Relaxed structures: P63/mmc Mo2GaC(0001) on P-3m1 HfTe2(0001)

7 cells of Mo2GaC(0001) on 4 of HfTe2(0001), with [41-50] along [11-20]; the film is strained by −1.6% and −1.6% in the plane and +2.2% along its normal. The learned potential PET-MAD placed the film on the substrate, for up to three pairs of terminations. DFT then relaxed up to 6 Å on each side of the interface, with the rest of the substrate held and the rest of the film rigid, and the same atoms of each slab alone.

The interface (14 C, 14 Ga, 8 Hf, 28 Mo and 16 Te atoms), relaxed in r2SCAN+rVV10:
80
Lattice="7.9281 0 0 -3.9641 6.8659 0 0 0 38.4" pbc="T T F"
Te 1.979 1.141 7.229
Te 5.943 1.141 7.229
Te -0.003 4.574 7.229
Te 3.961 4.574 7.229
Hf 1.978 3.424 8.984
Hf 5.942 3.424 8.984
Hf -0.004 6.857 8.984
Hf 3.96 6.857 8.984
Te -0.004 2.288 10.731
Te 3.96 2.288 10.731
Te -1.986 5.721 10.731
Te 1.978 5.721 10.731
Te 6.023 1.14 13.985
Te 2.003 1.163 13.951
Te 3.944 4.536 14.001
Te -0.029 4.637 14.001
Hf 3.978 0.136 15.715
Hf 1.863 3.421 15.695
Hf 5.929 3.422 15.668
Hf -3.859 6.816 15.709
Te 1.989 5.74 17.353
Te -1.888 5.72 17.544
Te -0.059 2.215 17.56
Te 3.911 2.398 17.564
Mo 3.683 0.909 20.02
Mo 1.391 2.815 19.998
Mo 1.973 5.771 20.04
Mo -3.096 6.743 19.992
Mo 6.556 1.878 20.055
Mo 4.227 3.757 20.053
Mo -0.887 4.827 20.063
C 7.087 0.215 21.159
C 1.964 1.199 21.16
C 4.811 2.166 21.212
C -0.278 3.169 21.201
C 2.528 4.137 21.167
C -2.577 5.122 21.19
C 0.271 6.118 21.176
Mo 5.373 0.536 22.398
Mo 0.266 1.521 22.396
Mo 3.083 2.506 22.389
Mo -1.995 3.484 22.422
Mo 0.837 4.472 22.4
Mo 3.659 5.453 22.392
Mo -1.44 6.432 22.392
Ga 3.681 0.869 24.513
Ga 6.512 1.85 24.513
Ga 1.416 2.831 24.513
Ga 4.247 3.812 24.513
Ga -0.849 4.793 24.513
Ga 1.982 5.774 24.513
Ga -3.115 6.755 24.513
Mo 5.377 0.545 26.637
Mo 0.28 1.526 26.637
Mo 3.112 2.507 26.637
Mo -1.985 3.488 26.637
Mo 0.847 4.468 26.637
Mo 3.678 5.449 26.637
Mo -1.418 6.43 26.637
C 7.074 0.218 27.853
C 1.977 1.198 27.853
C 4.809 2.179 27.853
C -0.288 3.16 27.853
C 2.544 4.141 27.853
C -2.553 5.122 27.853
C 0.279 6.103 27.853
Mo 3.677 0.876 29.049
Mo 6.508 1.857 29.049
Mo 1.412 2.838 29.049
Mo 4.243 3.818 29.049
Mo -0.854 4.799 29.049
Mo 1.978 5.78 29.049
Mo -3.119 6.761 29.049
Ga 5.378 0.552 31.165
Ga 0.281 1.533 31.165
Ga 3.113 2.514 31.165
Ga -1.984 3.494 31.165
Ga 0.848 4.475 31.165
Ga 3.679 5.456 31.165
Ga -1.418 6.437 31.165

The strained slab of P63/mmc Mo2GaC(0001) alone (14 C, 14 Ga and 28 Mo atoms), relaxed in r2SCAN+rVV10:
56
Lattice="7.9281 0 0 -3.9641 6.8659 0 0 0 25.6" pbc="T T F"
Mo 3.683 0.866 7.25
Mo 6.514 1.846 7.25
Mo 1.417 2.827 7.25
Mo 4.249 3.808 7.25
Mo -0.848 4.789 7.25
Mo 1.984 5.77 7.25
Mo -3.113 6.751 7.25
C 7.076 0.213 8.39
C 1.979 1.194 8.39
C 4.811 2.175 8.39
C -0.286 3.156 8.39
C 2.545 4.137 8.391
C -2.551 5.118 8.39
C 0.28 6.098 8.39
Mo 5.364 0.541 9.62
Mo 0.268 1.522 9.62
Mo 3.099 2.503 9.62
Mo -1.997 3.484 9.62
Mo 0.834 4.464 9.62
Mo 3.666 5.445 9.62
Mo -1.431 6.426 9.62
Ga 3.687 0.863 11.733
Ga 6.518 1.844 11.733
Ga 1.421 2.825 11.733
Ga 4.253 3.806 11.733
Ga -0.844 4.787 11.733
Ga 1.988 5.767 11.733
Ga -3.109 6.748 11.733
Mo 5.383 0.539 13.857
Mo 0.286 1.52 13.857
Mo 3.118 2.5 13.857
Mo -1.979 3.481 13.857
Mo 0.852 4.462 13.857
Mo 3.684 5.443 13.857
Mo -1.413 6.424 13.857
C 7.08 0.211 15.073
C 1.983 1.192 15.073
C 4.814 2.173 15.073
C -0.282 3.154 15.073
C 2.549 4.135 15.073
C -2.547 5.115 15.073
C 0.284 6.096 15.073
Mo 3.682 0.87 16.269
Mo 6.514 1.851 16.269
Mo 1.417 2.831 16.269
Mo 4.249 3.812 16.269
Mo -0.848 4.793 16.269
Mo 1.984 5.774 16.269
Mo -3.113 6.755 16.269
Ga 5.384 0.546 18.385
Ga 0.287 1.526 18.385
Ga 3.118 2.507 18.385
Ga -1.978 3.488 18.385
Ga 0.853 4.469 18.385
Ga 3.685 5.45 18.385
Ga -1.412 6.431 18.385
